Relaxed structures: amorphous Si45Al30Y25 oxide

A learned potential made each cell by melting and quenching, and set its density. DFT then relaxed only the atoms.

A cell of the glass (Al9O50Si13Y7), relaxed in r2SCAN:
79
Lattice="10.1811 0 0 0 10.1811 0 0 0 10.1811" pbc="T T T"
O 1.087 9.082 0.064
Si 8.878 6.78 0.154
O 3.627 9.18 0.192
Si 1.646 5.509 0.285
O 0.23 6.313 0.268
Si 2.306 10.09 0.42
Si 6.354 0.695 0.612
O 7.598 1.729 0.576
O 2.863 6.517 0.651
Si 4.072 7.664 0.675
O 5.01 1.659 0.898
O 9.216 3.737 0.875
O 9.002 9.811 1.148
O 1.583 4.254 1.279
Si 7.883 3.056 1.475
O 8.227 7.26 1.529
O 6.496 3.823 1.675
O 6.455 9.766 1.823
O 2.318 0.113 2.058
Al 5.086 2.961 2.24
O 4.289 7.812 2.295
Al 8.003 8.858 2.262
O 8.468 2.694 2.947
Y 0.277 3.923 3.046
Y 4.437 10.002 3.035
O 4.133 4.138 3.099
O 1.478 2.215 3.346
Si 1.463 0.635 3.404
Y 3.452 6.088 3.442
O 0.059 10.082 3.529
O 5.059 1.82 3.588
O 1.363 5.744 3.794
O 8.027 8.691 4.069
O 2.492 10.171 4.521
Al 8.094 2.638 4.623
O 6.573 6.536 4.621
O 9.041 5.668 4.817
O 5.52 9.516 4.846
Al 9.452 9.361 4.897
O 7.475 1.138 5.037
O 6.923 3.932 5.044
O 9.631 3.131 5.2
Y 4.675 3.284 5.229
Al 0.476 6.245 5.203
Si 7.516 5.449 5.312
Al 6.595 8.145 5.265
O 3.192 7.733 5.401
O 0.472 8.029 5.425
O 4.183 5.446 5.483
Al 2.012 8.981 5.76
Si 6.37 0.364 5.854
O 9.73 0.257 6.227
Si 4.084 6.793 6.406
O 1.092 5.022 6.463
O 5.394 1.385 6.632
O 7.183 9.308 6.617
Al 0.034 3.586 6.719
O 5.47 7.542 6.737
O 7.522 5.631 6.956
O 3.624 3.451 7.288
O 1.823 9.835 7.284
Si 0.53 0.619 7.417
O 0.88 2.229 7.49
Al 2.571 4.844 7.516
O 3.274 6.414 7.724
O 9.143 3.882 8.102
Si 7.718 4.671 8.288
O 6.481 3.691 8.53
Y 4.903 2.234 8.585
Y 6.584 8.204 8.555
O 9.848 0.51 8.875
O 1.753 4.656 9.066
O 6.156 0.1 9.306
O 8.911 8.163 9.325
O 7.896 5.846 9.442
Y 0.578 2.822 9.745
O 2.255 1.342 9.894
O 5.326 7.292 9.973
Si 9.728 9.47 9.969

A cell of the glass (Al9O50Si13Y7), relaxed in r2SCAN:
79
Lattice="10.1811 0 0 0 10.1811 0 0 0 10.1811" pbc="T T T"
Al 7.607 1.478 0.071
O 6.423 0.225 0.161
Si 6.462 6.289 0.344
O 9.117 0.616 0.471
O 8.046 5.92 0.537
O 2.241 10.134 0.482
Y 3.19 6.473 0.687
Si 6.025 8.969 0.722
O 7.86 3.161 0.837
Al 1.302 4.016 0.836
O 3.077 4.312 0.823
O 9.812 8.286 0.785
O 0.798 5.696 0.953
Al 9.528 6.643 1.292
O 4.458 9.034 1.307
O 4.163 1.526 1.395
O 5.283 5.992 1.396
Si 3.439 0.121 1.564
O 6.991 8.342 1.83
Al 3.36 2.955 1.912
O 1.564 2.677 2.028
Si 7.812 3.446 2.506
Y 0.359 0.902 2.724
O 9.349 3.743 2.937
O 3.167 6.619 2.918
O 7.191 2.057 2.979
O 6.984 4.682 3.039
O 9.231 6.681 3.042
O 2.621 10.156 2.968
O 3.851 3.474 3.492
Y 5.075 5.355 3.574
O 8.747 0.029 3.793
Y 7.765 8.246 3.768
Al 9.612 5.199 3.92
O 1.198 5.207 4.118
Al 7.269 0.934 4.276
Si 2.375 6.328 4.3
O 5.989 9.932 4.305
O 0.531 1.774 4.657
O 6.01 7.085 4.66
Y 3.925 9.473 4.689
Y 2.264 3.188 4.923
O 2.143 7.712 5.114
O 3.384 5.481 5.319
O 3.286 1.177 5.623
O 9.069 5.251 5.576
O 7.721 1.683 5.885
Al 9.584 1.314 5.977
Si 6.036 7.561 6.218
O 7.482 8.378 6.288
O 4.593 8.246 6.512
O 9.621 9.809 6.458
O 5.836 3.87 7.014
Si 9.606 5.564 7.049
Y 2.801 6.903 7.138
Si 3.551 1.414 7.212
Al 6.596 2.296 7.205
O 0.046 2.441 7.151
O 6.273 6.362 7.239
O 9.754 7.211 7.206
Si 8.863 8.619 7.188
O 1.008 4.927 7.263
O 2.63 2.829 7.422
O 5.118 1.409 7.48
Si 1.097 3.34 7.925
Si 5.48 5.131 7.916
O 2.897 0.204 8.072
O 8.799 4.903 8.244
O 3.994 5.571 8.334
O 7.494 2.445 8.745
O 8.39 8.958 8.724
O 0.564 9.649 8.887
O 2.584 7.953 9.137
Si 2.125 9.512 9.176
O 6.278 4.995 9.392
O 0.854 3.344 9.491
Al 7.887 4.123 9.465
O 5.998 7.697 9.815
Si 9.48 9.401 9.868

A cell of the glass (Al8O50Si13Y8), relaxed in r2SCAN:
79
Lattice="10.2178 0 0 0 10.2178 0 0 0 10.2178" pbc="T T T"
O 8.474 0.372 0.076
Y 4.498 8.099 0.237
O 6.699 8.583 0.176
O 3.878 10.148 0.378
O 1.147 9.031 0.73
Al 7.715 7.14 0.848
Si 5.279 5.265 1.05
O 3.89 6.053 1.103
O 10.112 1.845 1.322
O 2.403 3.495 1.274
O 8.607 5.304 1.261
Si 8.604 1.27 1.505
O 7.509 2.432 1.47
O 6.33 6.373 1.604
O 1.478 6.916 1.765
O 8.859 7.987 1.817
Si 3.603 0.298 1.949
Si 1.659 8.492 2.15
O 2.219 1.023 2.242
Al 1.277 2.451 2.225
O 5.302 4.077 2.175
O 3.233 8.896 2.424
O 4.865 1.022 2.614
Y 2.592 5.243 2.684
O 8.603 0.202 2.754
Y 7.502 4.647 3.134
Si 9.153 8.919 3.068
Al 5.122 2.614 3.275
O 0.624 8.961 3.341
O 0.993 3.693 3.459
O 3.698 2.947 4.281
O 6.461 3.009 4.388
O 9.451 5.581 4.354
O 2.998 6.267 4.46
O 8.717 8.238 4.462
O 7.041 6.142 4.561
O 2.599 0.574 4.991
Al 0.367 4.387 4.951
Si 8.443 6.715 5.063
Si 3.379 1.887 5.496
O 9.679 0.573 5.566
Y 1.132 9.542 5.616
O 9.859 3.225 6.014
Si 2.782 6.101 6.024
O 4.842 1.38 6.12
Al 6.194 2.539 6.096
O 1.472 5.096 6.193
Si 9.229 1.773 6.512
O 8.828 6.825 6.614
O 2.342 7.637 6.578
O 7.665 1.973 6.821
O 2.651 2.484 6.814
O 4.013 5.729 6.971
O 5.669 3.493 7.517
O 2.106 9.798 7.848
O 10.012 1.631 7.935
Y 1.022 3.545 7.918
Si 2.879 8.35 7.965
Al 8.838 7.662 8.11
O 7.933 9.132 8.134
Al 4.542 4.639 8.2
O 4.415 8.782 8.238
Y 4.065 0.874 8.373
O 0.112 8.203 8.818
O 2.97 4.3 8.991
O 6.227 0.72 9.051
O 8.828 3.883 9.124
O 2.628 7.433 9.285
Y 0.513 0.27 9.446
O 2.031 1.955 9.428
Y 6.856 2.829 9.365
O 8.253 6.562 9.422
Si 7.271 9.784 9.419
O 5.624 4.931 9.704
O 0.471 5.61 9.721
O 4.529 2.511 9.951
Si 9.137 5.209 9.954
Si 3.035 3.068 10.064
Al 1.039 7.294 10.075

A cell of the glass (Al9O50Si13Y7), relaxed in r2SCAN:
79
Lattice="10.1811 0 0 0 10.1811 0 0 0 10.1811" pbc="T T T"
O 3.971 7.744 0.004
O 9.16 3.188 0.14
Y 5.851 6.778 0.075
O 1.329 8.06 0.14
O 7.364 5.004 0.222
O 2.283 5.502 0.271
Y 9.466 8.852 0.409
Si 6.743 0.257 0.536
Si 9.622 1.73 0.563
O 2.978 10.096 0.618
Si 2.807 8.517 0.765
O 8.328 0.744 0.872
O 5.797 1.453 1.032
Si 3.352 4.625 0.977
O 4.812 5.201 1.269
O 6.788 8.947 1.296
Y 3.631 1.545 1.716
O 0.36 1.79 1.888
Y 6.497 3.575 1.867
O 2.701 3.85 2.288
O 2.66 8.148 2.382
O 9.079 8.422 2.65
Al 7.387 8.907 3.046
O 8.246 3.065 3.124
O 1.862 0.319 3.221
O 4.934 2.47 3.255
Si 0.639 1.362 3.447
O 0.55 5.013 3.489
O 4.288 9.95 3.543
O 6.103 4.922 3.556
Si 2.842 9.228 3.605
O 6.996 0.318 3.702
Si 1.9 4.12 3.732
O 6.57 7.606 3.886
O 1.338 2.656 4.131
Al 9.169 4.255 4.063
Y 0.064 7.287 4.124
O 8.432 5.834 4.214
O 9.579 0.869 4.284
Al 5.398 1.017 4.319
Si 6.825 6.111 4.393
Al 8.038 1.754 4.463
O 2.892 4.705 4.849
O 2.187 8.488 4.884
Y 5.012 3.723 5.126
O 6.524 2.122 5.297
O 8.938 3.304 5.536
O 4.076 1.561 5.584
O 6.248 5.69 5.878
O 9.596 7.67 6.01
O 0.644 4.824 6.32
O 3.712 6.569 6.603
Al 2.294 5.365 6.721
O 7.803 9.444 6.763
Si 9.772 3.744 6.891
Si 4.076 1.063 7.118
Y 2.553 8.477 7.068
O 4.794 9.765 7.121
Al 5.295 6.241 7.237
Si 9.186 8.693 7.182
O 0.398 9.603 7.306
O 0.262 2.44 7.517
O 2.975 3.979 7.568
O 2.596 0.663 7.688
Al 6.384 9.21 7.744
O 1.625 6.67 7.897
Al 0.87 0.947 8.021
O 4.795 2.226 8.04
O 8.766 4.395 8.04
O 6.037 7.51 8.157
O 5.173 4.938 8.502
Si 4.167 3.642 8.565
O 8.946 8.152 8.71
O 6.616 10.114 9.188
Al 1.166 6.431 9.539
Si 8.77 4.656 9.649
O 0.238 0.775 9.699
O 9.806 5.818 10.042
O 3.697 3.308 10.151

A cell of the glass (Al9O50Si13Y7), relaxed in r2SCAN:
79
Lattice="10.1811 0 0 0 10.1811 0 0 0 10.1811" pbc="T T T"
O 5.814 6.79 0.017
Al 4.072 7.003 0.051
Si 8.656 0.021 0.165
O 7.609 1.216 0.299
O 3.209 8.508 0.456
O 0.012 0.385 0.64
Al 3.594 4.059 0.657
Y 7.736 3.136 1
Y 1.052 2.244 1.186
O 8.37 8.976 1.215
O 3.51 5.9 1.297
O 5.077 3.403 1.521
O 2.176 3.981 1.822
Y 0.386 8.756 1.88
Al 3.69 9.231 1.999
O 5.337 9.543 2.084
O 2.432 0.323 2.271
O 9.497 2.932 2.409
Al 2.24 5.592 2.541
O 0.745 6.583 2.584
Y 6.883 8.459 2.771
Si 5.281 3.21 3.123
O 8.132 5.715 3.07
O 6.658 2.273 3.284
O 3.288 8.214 3.471
Al 9.546 6.586 3.633
O 5.765 4.685 3.667
O 9.056 8.241 3.684
Si 1.955 0.572 3.823
O 0.511 10.026 3.795
O 1.521 2.117 3.989
Al 9.985 2.59 4.011
O 4.107 2.734 4.054
Si 7.017 5.47 4.229
O 2.388 5.418 4.316
O 7.254 10.017 4.368
Si 7.158 1.461 4.664
O 8.825 1.527 4.728
Al 9.123 9.789 4.675
O 6.586 6.919 4.764
O 2.972 0.08 4.975
Si 3.365 8.644 5.052
O 0.167 3.728 5.263
O 7.775 4.642 5.441
O 9.967 6.158 5.36
Y 2.752 3.498 5.489
Al 1.616 6.346 5.588
O 2.118 7.969 5.906
O 4.675 8.335 5.917
O 6.506 2.098 5.967
Si 9.316 4.725 5.956
O 9.633 9.574 6.308
Al 6.118 7.46 6.412
O 4.367 4.987 6.559
O 1.994 5.401 7.013
O 7.348 8.486 7.016
O 3.762 2.496 7.376
Y 5.792 3.57 7.427
O 9.233 4.385 7.516
Si 8.818 8.84 7.459
O 6.39 6.137 7.653
Si 3.439 5.527 7.802
O 9.833 7.521 7.803
O 1.302 3.01 7.991
O 2.241 0.531 8.389
Si 2.629 2.082 8.461
O 3.485 7.036 8.474
Y 1.935 8.685 8.51
Si 0.134 3.927 8.671
O 8.796 9.7 8.816
O 3.89 4.679 9.116
Si 6.805 5.954 9.229
O 0.583 5.391 9.254
Si 9.851 6.738 9.261
O 6.804 4.315 9.406
O 8.326 6.428 9.669
O 9.683 3.143 9.908
O 2.892 2.502 10.017
O 0.558 7.79 10.089

A cell of the glass (Al9O50Si13Y7), relaxed in r2SCAN:
79
Lattice="10.1811 0 0 0 10.1811 0 0 0 10.1811" pbc="T T T"
O 3.203 3.824 0.013
Al 10.137 6.738 0.164
O 6.253 0.893 0.508
O 1.888 9.716 0.471
O 1.346 2.086 0.733
O 7.391 3.471 0.722
O 3.714 8.052 0.78
Y 3.041 5.863 0.995
O 0.626 5.11 1.141
Al 8.891 8.931 1.173
Si 1.041 0.609 1.345
O 9.674 0.285 1.363
O 5.032 4.992 1.749
O 9.616 7.443 1.753
Si 6.517 0.404 2.021
O 7.43 9.228 2.08
Si 7.689 3.138 2.293
O 9.315 3.173 2.333
Al 0.358 4.35 2.709
O 7.14 1.689 2.772
Y 3.22 8.953 2.782
O 5.26 9.953 2.799
O 1.583 0.407 2.886
O 1.952 7.167 2.86
Si 5.894 5.353 3.075
O 6.556 6.805 3.066
O 7.09 4.256 3.271
Al 0.266 7.191 3.283
O 1.717 3.583 3.471
Al 6.104 8.408 3.581
O 10.004 5.567 3.95
O 4.495 7.987 4.205
O 4.868 5.081 4.325
O 9.631 8.18 4.453
Al 1.05 0.229 4.573
O 7.078 9.109 4.941
O 9.534 0.403 5.006
Si 1.785 3.219 5.018
O 2.269 9.348 5.219
Si 8.706 9.199 5.283
O 1.532 1.685 5.483
Si 0.145 5.517 5.613
O 3.176 3.563 5.695
Si 4.561 4.386 5.732
O 0.458 3.888 5.771
O 1.442 6.362 5.877
Y 3.318 7.491 5.92
O 5.671 3.307 6.159
O 7.561 1.43 6.403
O 5.125 0.59 6.506
O 9.028 5.81 6.541
Si 6.093 1.889 6.788
O 4.348 5.55 6.807
Al 6.369 9.326 6.774
Y 9.621 2.011 6.907
O 8.459 8.976 6.895
O 5.383 7.889 6.957
Y 2.711 0.411 7.236
O 0.501 0.221 7.723
Si 8.411 5.221 7.94
O 8.601 3.625 8.013
Al 5.37 6.47 7.962
O 6.857 5.559 8.162
O 2.979 8.727 8.298
Al 9.265 9.598 8.392
O 6.108 2.161 8.462
O 6.569 9.681 8.502
O 1.023 3.064 8.631
O 3.224 1.57 8.916
O 8.527 1.013 9.077
Si 6.884 0.885 9.199
O 9.254 5.651 9.28
O 4.602 5.997 9.439
Si 2.275 2.649 9.586
O 9.25 8.409 9.691
Si 2.606 8.455 9.84
Y 5.454 4.086 9.888
O 1.599 7.156 9.878
Y 9.571 3.451 10.071
